Relaxed structures from a DFT study of a recoiling O atom in SiO2; α-quartz structure, bonded to 2 Si, 180-atom cell at 0 K, away from that neighbour, 43° from pointing at a bonded neighbour, 109° from the c axis, on a line that passes 1.1 Å from the Si atom 1.2 Å ahead

They can include metastable forms, forms that only their symmetry keeps from distorting, and reference structures, such as a clean host or a free molecule. Many lattices were held, and may come from another functional. Learned potentials proposed many of the starting structures, and made any amorphous part.

A supercell after a recoil (120 O and 60 Si atoms), relaxed in r2SCAN:
180
Lattice="2.4538 -12.7503 5.4025 12.269 4.2501 -5.4025 -4.9076 8.5002 10.8049" pbc="T T T"
O 10.506 4.897 -2.944
O 8.643 3.032 -2.62
O 11.132 -1.3 -2.419
Si 7.109 -0.087 -1.879
Si 12.052 -0.102 -1.852
Si 9.536 4.163 -1.884
O 11.078 1.041 -1.254
O 6.215 1.102 -1.252
O 8.527 5.23 -1.205
O 8.04 -0.709 -0.714
O 10.486 3.53 -0.738
O 5.618 3.587 -0.637
Si 6.165 2.184 -0.05
Si 11.057 2.169 -0.093
Si 8.596 6.37 -0.052
Si 11.019 -6.273 0.005
Si 8.587 -2.069 -0.038
O 10.105 6.48 0.51
O 12.481 -6.012 0.635
O 5.157 -1.818 0.616
O 10.069 -1.822 0.561
O 7.647 2.425 0.555
O 2.692 2.435 0.73
O 2.703 -2.605 1.108
O 5.182 1.623 1.111
O 10.106 1.703 1.134
O 10.014 -6.79 1.166
O 7.624 -2.518 1.184
O 12.531 -2.448 1.182
O 7.626 5.952 1.172
Si 13.564 -6.575 1.695
Si 1.236 -2.389 1.74
Si 8.553 -6.521 1.803
Si 6.153 -2.284 1.806
Si 11.047 -2.256 1.786
Si 3.743 1.852 1.813
Si 8.634 1.956 1.755
Si 6.156 6.155 1.807
O 0.686 -3.792 2.325
O 7.984 -7.893 2.432
O 10.549 -3.669 2.4
O 3.197 0.447 2.402
O 8.101 0.568 2.383
O 8.118 9.048 2.406
O 5.65 -3.672 2.459
O 5.674 4.764 2.475
O 6.241 -9.773 2.943
O 3.788 -5.465 2.941
O 11.033 -1.112 2.949
O 8.676 3.083 2.923
O 8.651 -5.422 2.98
O 1.323 -1.324 2.954
O 6.199 -1.148 2.964
O 3.871 2.921 3.018
O 6.199 7.304 2.951
Si 7.103 -8.575 3.604
Si 4.71 -4.321 3.603
Si 9.646 -4.304 3.584
Si 2.248 -0.158 3.57
Si 7.189 -0.026 3.579
Si 4.74 4.132 3.637
Si 9.593 4.236 3.592
Si 7.139 8.464 3.565
Si 2.314 -8.505 3.67
Si -0.02 4.14 3.661
O 8.64 5.428 4.131
O 6.198 9.654 4.123
O 3.736 -3.2 4.24
O 8.713 -3.17 4.249
O 1.274 0.958 4.209
O 3.747 5.248 4.231
O 6.112 -7.489 4.287
O 1.451 -7.302 4.307
O 6.307 1.148 4.25
O 1.048 3.476 4.649
O 3.088 7.725 4.584
O 10.607 -4.966 4.706
O 0.762 -4.842 4.743
O 8.155 -0.651 4.715
O 5.634 -4.938 4.779
O 3.177 -0.693 4.778
O -1.144 4.612 4.778
O 8.03 7.893 4.792
O 3.224 -9.109 4.867
O 5.66 3.61 4.862
Si 3.641 6.417 5.34
Si 3.737 -10.552 5.383
Si 6.11 -6.338 5.436
Si 3.711 -2.078 5.403
Si 8.659 -2.028 5.384
Si 1.361 2.079 5.372
Si 8.55 6.472 5.37
Si 6.143 10.698 5.359
Si 1.307 -6.18 5.467
Si 6.238 2.226 5.456
O 0.207 6.8 5.85
O 0.282 -1.836 5.888
O 7.599 -6.14 6.03
O 5.197 -1.815 5.975
O 10.13 -1.791 6.009
O 2.845 2.246 5.972
O 5.064 6.735 6.044
O 7.606 10.932 5.998
O 7.685 2.528 6.101
O 2.717 -5.835 6.189
O 2.668 -11.259 6.371
O 7.524 5.891 6.478
O 2.613 5.957 6.497
O 5.178 10.092 6.508
O 5.113 -6.758 6.646
O 2.72 -2.572 6.59
O 7.665 -2.505 6.566
O 5.293 1.64 6.633
O 0.322 1.726 6.563
O 10.103 1.727 6.641
Si 1.218 -2.297 7.13
Si -1.18 1.89 7.147
Si 1.137 6.237 7.074
Si 3.692 10.344 7.084
Si 6.182 -2.298 7.168
Si 3.796 1.824 7.205
Si 6.085 6.151 7.162
Si 11.039 -2.251 7.266
Si 8.646 1.991 7.29
Si 3.764 -6.204 7.389
O 5.643 -3.702 7.747
O 0.581 4.845 7.664
O 0.636 -3.643 7.807
O 3.285 0.424 7.812
O 5.54 4.758 7.773
O 3.17 8.974 7.757
O -1.643 0.519 7.866
O 8.098 0.601 7.901
O 1.665 -9.624 8.099
O 3.137 -7.42 8.26
O 6.21 -1.185 8.342
O 1.232 -1.149 8.268
O -1.228 3.06 8.268
O 1.199 7.316 8.285
O 3.748 2.956 8.366
O 8.7 3.096 8.477
Si 4.618 -4.445 8.773
Si 2.269 -0.115 8.95
Si -0.263 4.202 8.882
Si -0.349 -4.162 8.983
Si 7.118 -0.035 9.022
Si 4.64 4.158 8.98
O 3.635 -3.348 9.489
O 0.69 -6.955 9.579
O -1.305 -2.993 9.563
O 1.405 1.077 9.6
O 6.156 1.104 9.644
O -1.168 5.334 9.59
O 3.678 5.29 9.613
O 0.74 3.575 9.99
O 3.169 -0.821 10.083
O -1.721 7.842 10.131
O 8.015 -0.643 10.228
O 5.596 3.619 10.172
O 0.563 -4.594 10.266
O -1.838 -0.557 10.274
Si 3.67 -2.232 10.675
Si 1.25 2.229 10.721
Si -1.258 -1.963 10.824
Si -1.207 6.443 10.764
Si 1.087 -5.998 10.87
O 5.163 -2.01 11.26
O 0.241 -1.761 11.404
O 2.66 2.538 11.449
O -2.277 2.442 11.461
O 0.209 1.718 11.85
O 2.69 -2.657 11.894
O 0.303 -6.545 12.169
Si 1.239 -2.354 12.542
Si -1.218 1.928 12.571
O 0.704 -3.764 13.137
O -1.673 0.529 13.249
O -1.282 -5.404 13.861
Si -0.21 -4.295 14.365
O -1.034 -3.035 14.924

A supercell after a recoil (120 O and 60 Si atoms), relaxed in r2SCAN:
180
Lattice="2.4538 -12.7503 5.4025 12.269 4.2501 -5.4025 -4.9076 8.5002 10.8049" pbc="T T T"
O 10.453 4.894 -3.041
O 8.68 3.01 -2.538
Si 12.015 -0.105 -1.869
Si 9.586 4.188 -1.883
Si 7.146 -0.037 -1.849
O 13.362 -3.314 -1.266
O 11.073 1.01 -1.19
O 6.279 1.183 -1.24
O 8.573 5.232 -1.194
O 10.588 3.56 -0.777
O 8.123 -0.625 -0.701
O 5.583 3.64 -0.64
Si 11.079 -6.229 -0.069
Si 8.571 -2.045 -0.075
Si 11.07 2.191 -0.078
Si 3.645 -2.02 0.001
Si 6.16 2.25 -0.035
Si 8.584 6.366 -0.034
O 10.048 -1.861 0.538
O 12.512 -5.927 0.596
O 5.102 -1.756 0.65
O 10.044 6.491 0.604
O 2.696 2.521 0.724
O 7.591 2.533 0.653
O 10.074 -6.812 1.054
O 12.466 -2.59 1.121
O 7.571 -2.508 1.112
O 5.153 1.649 1.083
O 10.07 1.767 1.117
O 7.555 5.883 1.125
O 2.681 -2.571 1.181
Si 8.626 -6.603 1.727
Si 13.463 -6.427 1.83
Si 1.215 -2.314 1.793
Si 6.129 -2.26 1.794
Si 10.999 -2.336 1.757
Si 3.734 1.883 1.808
Si 8.622 2 1.786
Si 6.14 6.193 1.818
O 8.189 -8.058 2.302
O 3.148 0.482 2.349
O 0.652 -3.717 2.361
O 10.471 -3.713 2.403
O 8.11 0.601 2.41
O 8.247 9.114 2.428
O 5.641 -3.646 2.474
O 5.613 4.838 2.521
O 6.17 -9.634 2.933
O 8.673 -5.535 2.937
O 11.043 -1.18 2.874
O 6.282 7.375 2.911
O 3.819 -5.478 2.965
O 1.272 -1.24 3
O 6.216 -1.137 2.958
O 3.896 2.91 3.034
O 8.712 3.1 2.967
Si 7.205 -8.53 3.498
Si 7.248 8.516 3.538
Si 2.224 -8.569 3.603
Si 9.592 -4.371 3.588
Si 4.691 -4.286 3.612
Si 2.222 -0.062 3.573
Si 7.215 -0.038 3.595
Si 9.691 4.224 3.594
Si 4.728 4.131 3.671
O 6.36 -7.24 3.975
O 6.268 9.665 4.139
O 3.683 -3.179 4.214
O 1.301 1.098 4.185
O 8.752 5.412 4.165
O 8.622 -3.26 4.254
O 6.337 1.12 4.3
O 3.674 5.181 4.299
O 0.891 3.674 4.619
O 0.737 -4.989 4.656
O 10.531 -4.996 4.734
O 8.171 -0.714 4.708
O 3.216 -0.648 4.714
O 3.091 7.661 4.688
O 5.575 -4.882 4.841
O 8.091 7.891 4.78
O 5.7 3.612 4.86
O 3.253 -8.912 4.965
Si 1.129 -6.408 5.296
Si 6.163 -6.32 5.286
Si 1.285 2.299 5.294
Si 8.676 -2.096 5.38
Si 3.69 -2.04 5.362
Si 3.655 6.304 5.441
Si 8.617 6.484 5.367
Si 6.17 10.721 5.358
Si 3.709 -10.52 5.486
Si 6.231 2.216 5.482
O 2.68 -6.391 5.789
O 0.288 -1.851 5.927
O 5.198 -1.859 5.938
O 2.787 2.422 5.924
O 5.152 6.652 5.932
O 10.148 -1.878 5.967
O 0.34 6.744 6.02
O 7.608 11.008 6.027
O 7.521 -6.075 6.103
O 5.117 -7.143 6.225
O 7.671 2.49 6.175
Si 3.59 -7.613 6.312
O 2.626 -11.043 6.523
O 10.131 1.577 6.503
O 0.312 1.816 6.513
O 7.602 5.901 6.493
O 5.174 10.105 6.485
O 2.744 -2.508 6.587
O 7.653 -2.54 6.582
O 5.209 1.657 6.605
O 2.737 5.954 6.698
Si 6.175 -2.282 7.138
Si 3.701 1.905 7.143
Si 6.133 6.133 7.12
Si 3.718 10.388 7.118
Si 1.231 -2.339 7.15
Si 11.216 -2.227 7.159
Si 8.714 1.826 7.22
Si -1.157 1.934 7.164
Si 1.205 6.205 7.229
O 3.219 -8.448 7.562
O 0.728 -3.752 7.73
O 3.147 0.503 7.738
O 5.572 4.75 7.739
O 3.143 9.006 7.718
O 5.582 -3.696 7.813
O 8.126 0.43 7.781
O -1.552 0.519 7.871
O 0.722 4.811 7.883
O 1.248 -1.225 8.335
O 3.718 2.994 8.347
O -1.192 3.065 8.331
O 6.177 7.238 8.302
O 1.252 -9.589 8.385
O 6.167 -1.211 8.355
O 1.254 7.312 8.427
O 8.923 2.819 8.505
Si -0.199 -4.359 8.933
Si 2.2 -0.059 8.92
Si 4.631 4.188 8.94
Si 2.204 -8.319 9.05
O 2.396 -6.639 9.049
Si 7.141 -0.055 8.975
Si -0.272 4.212 8.998
Si 4.842 -4.089 9.144
O -1.114 -3.136 9.511
O 6.265 1.179 9.531
O 3.656 -3.196 9.648
O 1.295 1.11 9.562
O 3.676 5.335 9.557
O -1.206 5.367 9.638
O 0.677 -4.997 10.091
O 3.168 -0.662 10.087
O 5.591 3.65 10.129
O 1.015 -7.998 10.234
O -1.732 -0.661 10.229
O 8.007 -0.641 10.206
O 0.619 3.588 10.215
O -1.842 7.872 10.215
Si 1.416 -6.43 10.569
Si -1.17 -2.092 10.735
Si 3.664 -1.998 10.812
Si 1.209 2.193 10.767
O 5.199 -1.871 11.296
O 0.302 -1.857 11.366
O 2.664 2.436 11.425
O -2.218 2.47 11.477
O 0.23 1.599 11.918
O 2.745 -2.482 12.028
O 0.436 -6.492 12.056
Si 1.24 -2.294 12.605
Si -1.194 1.925 12.593
O 0.753 -3.654 13.289
O -1.734 0.554 13.283
O -1.246 -5.332 13.745
Si -0.255 -4.247 14.4
O -1.115 -2.984 15.009
